Relaxed surfaces of ThB2C2 (P4/mbm)

Miller indices refer to the conventional cell with roughly a = 5.4 Å, c = 3.8 Å. A slab's termination, or an adsorbate's site, needn't be the most stable one. Unless it was free, the lattice is the bulk crystal's, which may come from another functional.

A (001) slab with B4C4 beyond the crystal's formula (12 B, 12 C and 4 Th atoms), relaxed in r2SCAN:
28
Lattice="5.3934 0 0 0 5.3934 0 0 0 23.2748" pbc="T T F"
B 3.436 0.74 7.821
B 0.74 1.957 7.821
B 4.654 3.436 7.821
B 1.957 4.654 7.821
C 1.83 0.866 7.951
C 4.527 1.83 7.951
C 0.866 3.563 7.951
C 3.563 4.527 7.951
Th 0 0 9.629
Th 2.697 2.697 9.629
B 3.437 0.74 11.637
C 1.828 0.869 11.637
C 4.525 1.828 11.637
B 0.74 1.957 11.637
B 4.653 3.437 11.637
C 0.869 3.565 11.637
C 3.565 4.525 11.637
B 1.957 4.653 11.637
Th 0 0 13.646
Th 2.697 2.697 13.646
C 1.83 0.866 15.324
C 4.527 1.83 15.324
C 0.866 3.563 15.324
C 3.563 4.527 15.324
B 3.436 0.74 15.454
B 0.74 1.957 15.454
B 4.654 3.436 15.454
B 1.957 4.654 15.454

A (001) slab (24 B, 24 C and 12 Th atoms), relaxed in r2SCAN:
60
Lattice="5.3934 0 0 0 10.7867 0 0 0 27.1022" pbc="T T F"
Th 5.377 5.395 8.027
Th 2.681 8.098 8.019
B 3.43 0.762 9.698
B 0.735 1.938 9.695
B 4.652 3.399 9.741
C 3.589 4.523 9.723
B 1.971 4.623 9.688
B 3.43 6.116 9.727
C 1.815 6.247 9.737
C 4.511 7.237 9.732
B 0.734 7.368 9.719
B 4.667 8.858 9.692
C 0.892 8.959 9.725
B 1.956 10.085 9.743
C 1.83 0.891 9.81
C 4.526 1.808 9.808
C 0.853 3.572 9.759
C 3.548 9.912 9.764
Th 0.005 0 11.575
Th 2.706 2.708 11.594
Th 2.698 8.077 11.627
Th 0.002 5.393 11.654
B 3.433 0.74 13.516
C 1.827 0.873 13.522
C 4.524 1.826 13.541
B 0.741 1.963 13.529
B 4.66 8.83 13.54
C 0.871 8.961 13.535
C 3.568 9.918 13.518
B 1.958 10.052 13.53
B 4.652 3.431 13.574
C 0.87 3.567 13.561
C 3.566 4.521 13.58
B 1.961 4.654 13.587
B 3.435 6.128 13.572
C 1.825 6.262 13.584
C 4.523 7.219 13.567
B 0.733 7.35 13.562
Th 5.392 0 15.448
Th 2.687 2.685 15.509
Th 5.388 5.393 15.528
Th 2.696 8.103 15.475
C 4.541 1.821 17.343
C 0.867 3.585 17.294
C 3.564 4.502 17.292
C 1.846 6.268 17.338
B 3.422 0.77 17.414
C 1.805 0.87 17.379
B 0.742 1.994 17.361
B 4.658 3.455 17.407
B 1.963 4.632 17.404
B 3.438 6.095 17.359
C 4.502 7.221 17.377
B 0.726 7.322 17.41
B 4.659 8.812 17.383
C 0.883 8.943 17.37
C 3.578 9.933 17.365
B 1.964 10.064 17.375
Th 2.712 8.082 19.083
Th 0.017 10.785 19.075

A (001) slab with Th2 beyond the crystal's formula (12 B, 12 C and 8 Th atoms), relaxed in r2SCAN:
32
Lattice="5.3934 0 0 0 5.3934 0 0 0 27.1022" pbc="T T F"
Th 0 0 7.885
Th 2.697 2.697 7.885
B 3.43 0.733 9.695
C 1.826 0.871 9.733
C 4.523 1.826 9.733
B 0.733 1.963 9.695
B 4.66 3.43 9.695
C 0.871 3.567 9.733
C 3.567 4.523 9.733
B 1.963 4.66 9.695
Th 0 0 11.62
Th 2.697 2.697 11.62
B 3.432 0.735 13.551
C 1.826 0.871 13.551
C 4.522 1.826 13.551
B 0.735 1.962 13.551
B 4.658 3.432 13.551
C 0.871 3.568 13.551
C 3.568 4.522 13.551
B 1.962 4.658 13.551
Th 0 0 15.482
Th 2.697 2.697 15.482
B 3.43 0.733 17.408
C 1.826 0.871 17.369
C 4.523 1.826 17.369
B 0.733 1.963 17.408
B 4.66 3.43 17.408
C 0.871 3.567 17.369
C 3.567 4.523 17.369
B 1.963 4.66 17.408
Th 0 0 19.218
Th 2.697 2.697 19.218
